Relaxed structures from a DFT study of these cases:
- the reaction O-H* + Ru(tmm)(CO)3 → O-Ru(CO)3(tmm·H)* (Ru(tmm)(CO)3 = tricarbonyl(trimethylenemethane)ruthenium) at a full inhibitor layer of (dimethylamino)trimethylsilane (bound by SiMe3(NMe2) + H* → SiC3H9* + C2H7N; 2.7 per nm²), less one molecule per cell, on amorphous Al2O3 with 7.2 OH per nm²
- tricarbonyl(trimethylenemethane)ruthenium adsorbed on a full inhibitor layer of (dimethylamino)trimethylsilane (bound by SiMe3(NMe2) + H* → SiC3H9* + C2H7N; 2.7 per nm²), less one molecule per cell, on amorphous Al2O3 with 7.2 OH per nm²
- the reaction Ru(tmm)(CO)3 → Ru(tmm)(CO)2* + CO (Ru(tmm)(CO)3 = tricarbonyl(trimethylenemethane)ruthenium) at a full inhibitor layer of (dimethylamino)trimethylsilane (bound by SiMe3(NMe2) + H* → SiC3H9* + C2H7N; 2.7 per nm²), less one molecule per cell, on amorphous Al2O3 with 7.2 OH per nm²
- the reaction Ru(tmm)(CO)3 → Ru(tmm)(CO)2* + CO (Ru(tmm)(CO)3 = tricarbonyl(trimethylenemethane)ruthenium) at a full inhibitor layer of (dimethylamino)trimethylsilane (bound by SiMe3(NMe2) + H* → SiC3H9* + C2H7N; 2.7 per nm²) on amorphous Al2O3 with 7.2 OH per nm²
- the reaction O-H* + Ru(tmm)(CO)3 → O-Ru(CO)3(tmm·H)* (Ru(tmm)(CO)3 = tricarbonyl(trimethylenemethane)ruthenium) at a full inhibitor layer of (dimethylamino)trimethylsilane (bound by SiMe3(NMe2) + H* → SiC3H9* + C2H7N; 2.7 per nm²) on amorphous Al2O3 with 7.2 OH per nm²
- tricarbonyl(trimethylenemethane)ruthenium adsorbed on a full inhibitor layer of (dimethylamino)trimethylsilane (bound by SiMe3(NMe2) + H* → SiC3H9* + C2H7N; 2.7 per nm²) on amorphous Al2O3 with 7.2 OH per nm²

They can include metastable forms and reference structures, such as a clean host or a free molecule. Learned potentials proposed many of the starting structures, and made any amorphous part.

A slab (Al36C16H44O64RuSi3), relaxed in r2SCAN+rVV10 with the first 52 atoms held:
164
Lattice="10.3634 0 0 -0.0736 10.699 0 0 0 30" pbc="T T F"
H 0.559 4.656 6
H 9.607 0.713 6.199
H 5.632 10.403 6.731
O 0.467 5.129 6.829
O 9.748 10.666 6.761
H 9.216 6.821 7.071
O 5.081 10.394 7.52
H 5.85 3.325 7.611
H 1.074 0.032 7.696
O 8.667 6.339 7.703
O 9.895 2.857 7.856
O 7.309 9.059 7.923
O 7.394 1.112 8.008
O 5.21 2.731 8.013
O 2.407 3.369 8.13
Al 9.449 4.684 8.081
Al 1.776 5.05 8.104
O 2.843 6.349 8.106
Al 8.641 10.293 8.097
O 1.708 0.529 8.281
Al 1.059 2.227 8.485
Al 5.694 1.061 8.626
O 7.882 4.029 8.639
O 9.609 8.793 8.656
Al 8.473 2.212 8.85
Al 5.698 9.097 8.78
Al 8.071 7.672 8.858
O 3.776 9.044 9.201
Al 3.864 3.176 9.336
O 0.419 4.942 9.326
O 9.387 0.712 9.424
Al 3.141 7.388 9.432
O 4.031 1.361 9.509
O 6.329 7.542 9.528
Al 2.936 10.63 9.5
O 5.972 10.427 9.972
Al 6.879 4.149 10.114
O 0.801 2.328 10.245
O 5.134 4.168 10.174
Al 10.305 8.272 10.16
O 1.593 7.613 10.329
O 9.011 7.104 10.36
O 7.605 2.534 10.503
O 2.728 4.054 10.619
Al 0.226 0.58 10.739
O 4.096 6.629 10.674
Al 0.954 4.024 10.781
O 1.936 10.629 10.955
O 7.274 5.504 11.122
Al 5.875 6.843 11.183
O 9.971 9.604 11.252
Al 4.009 4.947 11.604
Al 5.88 10.118 11.638
Al 8.89 5.926 11.7
O 10.067 4.556 11.954
Al 8.003 1.815 12.093
Al 1.999 7.282 12.086
O 9.723 1.307 12.205
O 6.372 8.453 12.187
O 4.383 10.542 12.492
O 6.869 0.549 12.589
O 2.477 5.652 12.57
O 5.239 5.97 12.614
O 0.293 7.452 12.684
Al 2.55 10.396 12.7
O 4.486 3.604 12.811
Al 10.097 9.151 12.902
O 2.757 8.529 13.082
O 7.592 3.115 13.172
O 2.294 1.446 13.299
O 8.631 5.944 13.504
O 0.893 10.238 13.532
Al 0.371 1.224 13.722
Al 3.497 2.555 13.798
Al 6.006 3.345 13.813
Al 9.709 4.358 13.827
Al 7.077 8.523 13.863
Al 5.362 0.244 14.024
O 8.825 8.629 13.965
Al 2.263 5.404 14.307
Al 5.146 6.154 14.316
O 0.207 2.889 14.358
O 5.049 1.914 14.5
O 0.559 5.529 14.543
Al 9.966 7.06 14.45
O 2.575 3.717 14.808
O 6.506 7.154 14.781
O 6.599 9.984 14.794
H 1.617 3.347 14.852
O 6.036 4.73 14.93
O 3.511 6.555 14.87
O 3.829 10.039 14.887
O 9.427 0.832 14.953
Al 2.857 8.339 14.961
Al 7.651 5.639 15.087
O 1.011 8.036 15.211
O 8.641 4.172 15.334
Al 8.017 10.666 15.69
Al 9.219 2.52 15.751
H 3.758 10.283 15.821
O 8.863 6.766 15.936
H 0.918 8.143 16.168
O 7.596 1.622 16.253
H 8.554 7.603 16.334
O 3.031 8.464 16.718
H 6.917 1.942 16.853
O 8.411 9.486 16.889
H 0.827 5.527 17.098
H 6.098 7.769 17.129
O 10.13 2.594 17.21
H 5.328 10.619 17.394
H 0.549 0.559 17.593
H 2.205 4.516 17.577
H 1.188 9.629 17.601
H 5.151 6.44 17.828
C 1.256 4.944 17.918
H 3.807 0.402 18.022
C 5.445 7.487 17.958
Si 3.954 8.616 18.043
O 5.671 2.883 18.057
C 0.516 10.308 18.129
C 4.563 10.395 18.145
H 8.322 4.929 18.253
Si 0.061 3.603 18.443
Si 9.173 9.603 18.351
H 9.876 7.216 18.457
H 1.472 5.627 18.742
H 6.029 7.566 18.879
C 8.829 4.373 19.047
H 8.15 1.007 19.086
C 9.304 7.897 19.091
H 0.966 10.507 19.105
H 5.011 10.605 19.12
C 5.518 2.952 19.195
H 8.324 7.442 19.253
H 8.15 3.597 19.408
H 2.327 7.399 19.479
C 8.175 10.695 19.491
H 1.78 2.242 19.619
C 3.003 8.246 19.609
H 7.174 10.29 19.653
H 3.74 5.297 19.805
C 0.8 2.65 19.873
H 9.003 5.065 19.874
H 2.407 9.098 19.935
H 9.813 7.949 20.058
H 0.155 1.817 20.161
H 6.13 5.753 20.195
H 3.692 7.998 20.422
H 8.732 0.079 20.468
H 0.917 3.29 20.751
C 3.698 4.827 20.779
Ru 5.216 3.203 21.053
H 2.711 4.567 21.138
C 6.031 5.285 21.166
C 4.053 1.7 21.314
O 3.367 0.803 21.496
C 6.801 2.381 21.748
C 4.729 5.111 21.727
H 6.883 5.377 21.829
O 7.766 1.974 22.207
C 4.685 4.325 22.922
H 3.72 4.053 23.33
H 5.498 4.409 23.631

A slab (Al36C16H44O64RuSi3), relaxed in r2SCAN+rVV10 with the first 52 atoms held:
164
Lattice="10.3634 0 0 -0.0736 10.699 0 0 0 30" pbc="T T F"
H 0.559 4.656 6
H 9.607 0.713 6.199
H 5.632 10.403 6.731
O 0.467 5.129 6.829
O 9.748 10.666 6.761
H 9.216 6.821 7.071
O 5.081 10.394 7.52
H 5.85 3.325 7.611
H 1.074 0.032 7.696
O 8.667 6.339 7.703
O 9.895 2.857 7.856
O 7.309 9.059 7.923
O 7.394 1.112 8.008
O 5.21 2.731 8.013
O 2.407 3.369 8.13
Al 9.449 4.684 8.081
Al 1.776 5.05 8.104
O 2.843 6.349 8.106
Al 8.641 10.293 8.097
O 1.708 0.529 8.281
Al 1.059 2.227 8.485
Al 5.694 1.061 8.626
O 7.882 4.029 8.639
O 9.609 8.793 8.656
Al 8.473 2.212 8.85
Al 5.698 9.097 8.78
Al 8.071 7.672 8.858
O 3.776 9.044 9.201
Al 3.864 3.176 9.336
O 0.419 4.942 9.326
O 9.387 0.712 9.424
Al 3.141 7.388 9.432
O 4.031 1.361 9.509
O 6.329 7.542 9.528
Al 2.936 10.63 9.5
O 5.972 10.427 9.972
Al 6.879 4.149 10.114
O 0.801 2.328 10.245
O 5.134 4.168 10.174
Al 10.305 8.272 10.16
O 1.593 7.613 10.329
O 9.011 7.104 10.36
O 7.605 2.534 10.503
O 2.728 4.054 10.619
Al 0.226 0.58 10.739
O 4.096 6.629 10.674
Al 0.954 4.024 10.781
O 1.936 10.629 10.955
O 7.274 5.504 11.122
Al 5.875 6.843 11.183
O 9.971 9.604 11.252
Al 4.009 4.947 11.604
Al 5.878 10.117 11.638
Al 8.889 5.926 11.7
O 10.067 4.558 11.952
Al 8.001 1.814 12.093
Al 2.001 7.283 12.087
O 9.721 1.305 12.204
O 6.373 8.454 12.19
O 4.383 10.543 12.493
O 6.869 0.547 12.59
O 2.476 5.652 12.567
O 5.24 5.969 12.613
O 0.296 7.456 12.688
Al 2.55 10.396 12.701
O 4.483 3.604 12.812
Al 10.096 9.153 12.902
O 2.759 8.53 13.082
O 7.589 3.113 13.172
O 2.293 1.446 13.299
O 8.635 5.948 13.503
O 0.891 10.239 13.535
Al 0.368 1.224 13.72
Al 3.496 2.553 13.8
Al 6.004 3.347 13.811
Al 9.713 4.363 13.824
Al 7.08 8.528 13.866
Al 5.362 0.244 14.025
O 8.827 8.63 13.968
O 0.204 2.891 14.347
Al 2.266 5.402 14.305
Al 5.15 6.154 14.315
O 5.051 1.915 14.501
O 0.563 5.531 14.546
Al 9.972 7.064 14.453
O 2.577 3.717 14.812
O 6.509 7.156 14.779
O 6.601 9.989 14.802
H 1.622 3.346 14.86
O 6.04 4.732 14.927
O 3.515 6.552 14.865
O 3.83 10.041 14.887
O 9.415 0.838 14.95
Al 2.866 8.336 14.962
Al 7.652 5.643 15.086
O 1.022 8.035 15.22
O 8.643 4.175 15.33
Al 9.223 2.525 15.742
Al 8.013 10.674 15.704
H 3.763 10.277 15.823
O 8.867 6.768 15.936
H 0.939 8.116 16.18
O 7.598 1.633 16.276
H 8.559 7.603 16.338
O 3.063 8.448 16.716
H 6.902 1.959 16.853
O 8.421 9.501 16.905
H 0.949 5.459 17.082
O 10.169 2.593 17.178
H 6.208 7.766 17.197
H 5.32 10.593 17.344
H 1.186 9.679 17.589
H 0.54 0.602 17.65
H 2.27 4.469 17.73
H 5.169 6.412 17.7
C 5.485 7.433 17.945
C 1.298 4.913 17.964
Si 4.003 8.576 18.034
H 3.832 0.359 18.06
O 5.438 3.079 18.061
H 8.455 5.122 18.053
C 4.6 10.36 18.137
C 0.52 10.335 18.154
Si 0.033 3.612 18.417
H 9.942 7.229 18.449
Si 9.186 9.603 18.366
H 1.44 5.634 18.772
C 8.779 4.449 18.851
H 5.995 7.393 18.912
H 7.993 3.706 19.006
H 8.039 0.939 19.128
C 9.34 7.888 19.078
H 0.986 10.5 19.129
H 5.103 10.571 19.083
C 5.202 3.162 19.182
H 8.364 7.415 19.205
C 8.158 10.641 19.533
H 2.778 7.096 19.578
C 3.074 8.146 19.592
H 2.177 8.747 19.736
H 7.195 10.163 19.728
H 1.596 2.233 19.781
H 8.88 5.04 19.763
C 0.596 2.651 19.921
H 10.282 1.818 20.117
H 9.822 7.93 20.059
H 8.74 0.065 20.494
H 3.716 8.295 20.465
H 0.616 3.285 20.809
H 7.01 5.124 20.82
H 7.707 2.741 20.978
Ru 4.886 3.245 21.063
C 3.333 4.36 21.091
C 4.004 1.55 21.201
O 2.457 5.085 21.21
O 3.487 0.538 21.334
C 6.273 4.925 21.586
C 6.936 2.603 21.724
H 5.768 5.786 22.005
H 6.946 1.654 22.246
C 6.405 3.75 22.392
C 5.294 3.486 23.253
H 4.775 4.322 23.705
H 5.272 2.555 23.805

A slab (Al36C9H38O61Si3), relaxed in r2SCAN+rVV10 with the first 52 atoms held:
147
Lattice="10.3634 0 0 -0.0736 10.699 0 0 0 27.5" pbc="T T F"
H 0.559 4.656 6
H 9.607 0.713 6.199
H 5.632 10.403 6.731
O 0.467 5.129 6.829
O 9.748 10.666 6.761
H 9.216 6.821 7.071
O 5.081 10.394 7.52
H 5.85 3.325 7.611
H 1.074 0.032 7.696
O 8.667 6.339 7.703
O 9.895 2.857 7.856
O 7.309 9.059 7.923
O 7.394 1.112 8.008
O 5.21 2.731 8.013
O 2.407 3.369 8.13
Al 9.449 4.684 8.081
Al 1.776 5.05 8.104
O 2.843 6.349 8.106
Al 8.641 10.293 8.097
O 1.708 0.529 8.281
Al 1.059 2.227 8.485
Al 5.694 1.061 8.626
O 7.882 4.029 8.639
O 9.609 8.793 8.656
Al 8.473 2.212 8.85
Al 5.698 9.097 8.78
Al 8.071 7.672 8.858
O 3.776 9.044 9.201
Al 3.864 3.176 9.336
O 0.419 4.942 9.326
O 9.387 0.712 9.424
Al 3.141 7.388 9.432
O 4.031 1.361 9.509
O 6.329 7.542 9.528
Al 2.936 10.63 9.5
O 5.972 10.427 9.972
Al 6.879 4.149 10.114
O 0.801 2.328 10.245
O 5.134 4.168 10.174
Al 10.305 8.272 10.16
O 1.593 7.613 10.329
O 9.011 7.104 10.36
O 7.605 2.534 10.503
O 2.728 4.054 10.619
Al 0.226 0.58 10.739
O 4.096 6.629 10.674
Al 0.954 4.024 10.781
O 1.936 10.629 10.955
O 7.274 5.504 11.122
Al 5.875 6.843 11.183
O 9.971 9.604 11.252
Al 4.009 4.947 11.604
Al 5.878 10.119 11.639
Al 8.89 5.925 11.7
O 10.065 4.554 11.952
Al 8.003 1.815 12.093
Al 1.999 7.282 12.086
O 9.723 1.308 12.205
O 6.371 8.454 12.19
O 4.383 10.542 12.497
O 6.87 0.549 12.59
O 2.476 5.651 12.566
O 5.24 5.968 12.613
O 0.293 7.454 12.684
Al 2.548 10.396 12.7
O 4.487 3.602 12.809
Al 10.096 9.152 12.901
O 2.757 8.531 13.081
O 7.594 3.115 13.172
O 2.293 1.445 13.298
O 8.631 5.944 13.503
O 0.889 10.239 13.535
Al 0.369 1.226 13.722
Al 3.498 2.553 13.795
Al 6.007 3.345 13.811
Al 9.707 4.356 13.826
Al 7.079 8.524 13.865
Al 5.363 0.242 14.03
O 8.826 8.63 13.968
Al 2.262 5.402 14.304
Al 5.149 6.152 14.314
O 0.21 2.89 14.361
Al 9.969 7.06 14.449
O 5.05 1.914 14.499
O 0.559 5.527 14.537
O 2.578 3.716 14.806
O 6.508 7.154 14.779
O 6.605 9.987 14.801
O 9.413 0.844 14.949
H 1.62 3.345 14.852
O 6.038 4.729 14.93
O 3.513 6.549 14.862
O 3.837 10.033 14.894
Al 2.863 8.332 14.959
Al 7.653 5.641 15.088
O 1.019 8.03 15.213
O 8.64 4.17 15.334
Al 8.023 10.663 15.7
Al 9.227 2.525 15.76
H 3.772 10.259 15.834
O 8.867 6.766 15.934
H 0.941 8.101 16.175
O 7.594 1.619 16.28
H 8.563 7.599 16.342
O 3.049 8.44 16.713
O 8.433 9.495 16.902
H 6.988 1.884 16.974
H 0.681 5.561 17.062
O 10.13 2.593 17.222
H 6.201 7.875 17.218
H 5.244 10.617 17.501
H 2.113 4.634 17.552
H 1.185 9.651 17.59
H 0.562 0.582 17.692
H 5.225 6.462 17.679
C 1.146 5.021 17.891
C 5.489 7.49 17.95
H 3.692 0.329 18.097
Si 3.952 8.552 18.056
H 8.276 4.915 18.247
C 0.529 10.301 18.173
C 4.472 10.356 18.236
Si 0.027 3.627 18.448
Si 9.178 9.606 18.375
H 9.848 7.211 18.49
H 1.335 5.732 18.697
H 5.991 7.453 18.921
C 8.751 4.324 19.035
H 8.197 1.034 19.097
C 9.267 7.897 19.11
H 8.275 7.459 19.234
H 1 10.437 19.151
H 4.891 10.571 19.221
H 8.066 3.519 19.317
C 8.252 0.018 19.496
H 1.797 2.283 19.556
H 2.983 6.92 19.632
C 3.009 8.01 19.573
H 1.981 8.372 19.586
H 7.161 10.34 19.623
C 0.851 2.733 19.868
H 8.867 4.975 19.904
H 9.741 7.93 20.095
H 0.218 1.934 20.261
H 8.707 0.083 20.488
H 3.504 8.372 20.479
H 1.065 3.424 20.688

A slab (Al36C9H38O61Si3), relaxed in r2SCAN+rVV10 with the first 52 atoms held:
147
Lattice="10.3634 0 0 -0.0736 10.699 0 0 0 27.5" pbc="T T F"
H 0.559 4.656 6
H 9.607 0.713 6.199
H 5.632 10.403 6.731
O 0.467 5.129 6.829
O 9.748 10.666 6.761
H 9.216 6.821 7.071
O 5.081 10.394 7.52
H 5.85 3.325 7.611
H 1.074 0.032 7.696
O 8.667 6.339 7.703
O 9.895 2.857 7.856
O 7.309 9.059 7.923
O 7.394 1.112 8.008
O 5.21 2.731 8.013
O 2.407 3.369 8.13
Al 9.449 4.684 8.081
Al 1.776 5.05 8.104
O 2.843 6.349 8.106
Al 8.641 10.293 8.097
O 1.708 0.529 8.281
Al 1.059 2.227 8.485
Al 5.694 1.061 8.626
O 7.882 4.029 8.639
O 9.609 8.793 8.656
Al 8.473 2.212 8.85
Al 5.698 9.097 8.78
Al 8.071 7.672 8.858
O 3.776 9.044 9.201
Al 3.864 3.176 9.336
O 0.419 4.942 9.326
O 9.387 0.712 9.424
Al 3.141 7.388 9.432
O 4.031 1.361 9.509
O 6.329 7.542 9.528
Al 2.936 10.63 9.5
O 5.972 10.427 9.972
Al 6.879 4.149 10.114
O 0.801 2.328 10.245
O 5.134 4.168 10.174
Al 10.305 8.272 10.16
O 1.593 7.613 10.329
O 9.011 7.104 10.36
O 7.605 2.534 10.503
O 2.728 4.054 10.619
Al 0.226 0.58 10.739
O 4.096 6.629 10.674
Al 0.954 4.024 10.781
O 1.936 10.629 10.955
O 7.274 5.504 11.122
Al 5.875 6.843 11.183
O 9.971 9.604 11.252
Al 4.009 4.947 11.604
Al 5.879 10.111 11.631
Al 8.895 5.923 11.7
O 10.063 4.542 11.953
Al 8.005 1.818 12.091
Al 1.997 7.278 12.082
O 9.723 1.304 12.216
O 6.374 8.454 12.196
O 4.383 10.554 12.464
O 6.856 0.563 12.577
O 2.49 5.658 12.583
O 5.236 5.979 12.624
O 0.281 7.428 12.661
Al 2.556 10.398 12.691
O 4.493 3.599 12.796
Al 10.104 9.134 12.9
O 2.74 8.535 13.071
O 7.6 3.121 13.172
O 2.298 1.438 13.311
O 8.618 5.917 13.502
O 0.893 10.23 13.536
Al 0.37 1.211 13.737
Al 3.504 2.554 13.788
Al 6.007 3.355 13.802
Al 9.694 4.324 13.827
Al 7.079 8.523 13.877
Al 5.4 0.258 13.987
O 8.829 8.602 13.956
Al 2.26 5.421 14.323
Al 5.135 6.177 14.327
O 0.215 2.873 14.381
Al 9.952 7.031 14.43
O 5.061 1.918 14.491
O 0.548 5.505 14.526
H 1.633 3.351 14.848
O 2.589 3.726 14.796
O 6.501 7.161 14.809
O 3.902 10.005 14.835
O 6.639 10.011 14.777
O 6.024 4.735 14.926
O 3.499 6.596 14.902
O 9.442 0.818 14.998
Al 2.826 8.379 14.958
Al 7.647 5.618 15.085
O 0.987 8.007 15.178
O 8.64 4.143 15.352
Al 8.033 10.646 15.737
Al 9.268 2.508 15.811
H 3.867 10.234 15.773
O 8.855 6.744 15.923
H 0.873 8.167 16.126
H 8.532 7.599 16.272
O 7.652 1.594 16.363
O 2.878 8.681 16.71
H 0.998 5.523 16.945
O 8.345 9.393 16.884
H 7.05 1.842 17.065
H 4.88 0.515 17.214
O 10.202 2.594 17.262
H 5.768 9.717 17.268
H 2.298 4.431 17.46
C 1.394 4.953 17.788
C 5.002 10.298 17.787
H 1.889 0.537 18.045
H 8.474 5.101 17.978
H 0.702 8.561 18.046
Si 3.417 9.317 18.104
H 10.048 7.121 18.179
Si 0.127 3.719 18.405
Si 8.67 9.134 18.479
H 1.686 5.663 18.565
C 10.228 8.117 18.585
H 7.118 7.204 18.673
H 5.415 10.626 18.745
H 9.595 0.73 18.828
C 8.884 4.582 18.847
C 2.253 10.596 18.818
H 4.376 7.189 18.965
H 8.145 3.852 19.193
C 7.331 8.099 19.264
C 8.9 0.071 19.353
H 7.935 0.583 19.406
C 3.711 7.964 19.352
H 6.397 8.64 19.4
H 1.431 10.18 19.4
H 2.897 0.546 19.489
H 9.014 5.318 19.643
H 2.76 7.49 19.602
H 0.186 7.992 19.623
H 1.772 2.485 19.809
C 0.81 2.971 19.975
H 7.662 7.758 20.249
H 4.142 8.348 20.279
H 0.136 2.236 20.418
H 9.183 10.641 20.378
H 0.964 3.767 20.71

A slab (Al36C16H44O64RuSi3), relaxed in r2SCAN+rVV10 with the first 52 atoms held:
164
Lattice="10.3634 0 0 -0.0736 10.699 0 0 0 30" pbc="T T F"
H 0.559 4.656 6
H 9.607 0.713 6.199
H 5.632 10.403 6.731
O 0.467 5.129 6.829
O 9.748 10.666 6.761
H 9.216 6.821 7.071
O 5.081 10.394 7.52
H 5.85 3.325 7.611
H 1.074 0.032 7.696
O 8.667 6.339 7.703
O 9.895 2.857 7.856
O 7.309 9.059 7.923
O 7.394 1.112 8.008
O 5.21 2.731 8.013
O 2.407 3.369 8.13
Al 9.449 4.684 8.081
Al 1.776 5.05 8.104
O 2.843 6.349 8.106
Al 8.641 10.293 8.097
O 1.708 0.529 8.281
Al 1.059 2.227 8.485
Al 5.694 1.061 8.626
O 7.882 4.029 8.639
O 9.609 8.793 8.656
Al 8.473 2.212 8.85
Al 5.698 9.097 8.78
Al 8.071 7.672 8.858
O 3.776 9.044 9.201
Al 3.864 3.176 9.336
O 0.419 4.942 9.326
O 9.387 0.712 9.424
Al 3.141 7.388 9.432
O 4.031 1.361 9.509
O 6.329 7.542 9.528
Al 2.936 10.63 9.5
O 5.972 10.427 9.972
Al 6.879 4.149 10.114
O 0.801 2.328 10.245
O 5.134 4.168 10.174
Al 10.305 8.272 10.16
O 1.593 7.613 10.329
O 9.011 7.104 10.36
O 7.605 2.534 10.503
O 2.728 4.054 10.619
Al 0.226 0.58 10.739
O 4.096 6.629 10.674
Al 0.954 4.024 10.781
O 1.936 10.629 10.955
O 7.274 5.504 11.122
Al 5.875 6.843 11.183
O 9.971 9.604 11.252
Al 4.009 4.947 11.604
Al 5.861 10.109 11.626
Al 8.901 5.916 11.7
O 10.085 4.555 11.969
Al 8.007 1.816 12.09
Al 2.019 7.277 12.101
O 9.721 1.302 12.226
O 6.372 8.457 12.186
O 4.378 10.569 12.483
O 6.858 0.549 12.568
O 2.517 5.648 12.625
O 5.239 5.974 12.601
O 0.308 7.443 12.674
Al 2.552 10.46 12.67
O 4.462 3.583 12.782
Al 10.144 9.155 12.908
O 2.734 8.577 13.069
O 7.585 3.106 13.17
O 2.303 1.525 13.318
O 8.66 5.942 13.508
O 0.914 10.288 13.531
Al 0.367 1.259 13.759
Al 5.986 3.358 13.751
Al 7.11 8.544 13.85
Al 3.485 2.638 13.914
Al 9.742 4.363 13.871
Al 5.446 0.265 13.969
O 8.856 8.628 13.956
Al 5.138 6.213 14.283
O 0.123 2.878 14.426
Al 2.328 5.361 14.377
Al 9.993 7.051 14.436
O 5.077 1.911 14.477
O 0.609 5.526 14.571
O 6.038 4.759 14.844
O 6.519 7.182 14.771
O 6.686 10.017 14.77
O 3.522 6.665 14.902
O 4.069 9.865 14.891
Al 2.834 8.403 14.957
O 9.482 0.8 15.082
O 3.002 3.888 15.103
Al 7.652 5.664 15.068
O 0.983 8.097 15.161
O 8.613 4.198 15.369
H 2.948 0.921 15.564
Al 9.182 2.54 15.796
H 4.222 9.95 15.842
Al 8.043 10.637 15.761
O 8.877 6.782 15.928
H 1.539 1.942 15.982
H 0.853 8.314 16.094
O 7.541 1.594 16.261
H 8.547 7.632 16.275
C 2.294 1.253 16.358
H 5.002 1.738 16.649
H 1.78 0.362 16.729
O 2.798 8.697 16.765
H 7.05 1.855 17.042
O 8.289 9.429 16.982
C 5.043 5.167 17.07
H 5.809 8.803 17.2
Ru 3.502 4.066 17.349
C 2.199 5.475 17.329
O 5.927 5.866 17.287
O 1.408 6.284 17.277
H 5.307 10.489 17.284
C 3.029 1.88 17.488
C 4.435 2.052 17.515
O 9.753 2.668 17.463
C 5.261 9.53 17.803
H 6.982 3.705 18.068
H 1.169 2.502 18.247
Si 3.531 8.953 18.186
H 9.656 5.718 18.305
H 0.211 7.795 18.323
H 0.553 9.521 18.294
C 2.23 2.508 18.448
H 4.955 2.043 18.466
H 7.795 6.717 18.614
Si 8.518 9.103 18.575
H 5.806 9.675 18.731
C -0.041 8.748 18.781
Si 9.287 3.316 18.882
H 4.348 6.693 18.91
H 2.057 0.14 19.006
C 7.411 3.345 19.005
C 3.911 4.283 19.134
C 9.872 5.063 19.146
H 8.468 0.775 19.17
H 6.989 2.366 19.236
C 7.596 7.607 19.206
H 0.582 5.083 19.339
C 3.691 7.46 19.302
H 6.518 7.732 19.278
C 2.763 10.192 19.391
H 2.535 2.567 19.484
H 2.721 7.023 19.548
C 8.076 10.556 19.657
H 3.63 0.132 19.79
H 7.088 4.031 19.792
H 0.259 8.698 19.83
H 7.016 10.649 19.895
H 9.384 5.465 20.037
H 0.07 1.42 20.126
O 4.189 4.383 20.238
H 7.975 7.411 20.215
H 4.132 7.802 20.245
H 2.335 9.646 20.233
C 10.011 2.396 20.369
H 8.617 10.49 20.603
H 0.438 2.997 20.824
H 9.248 2.234 21.134
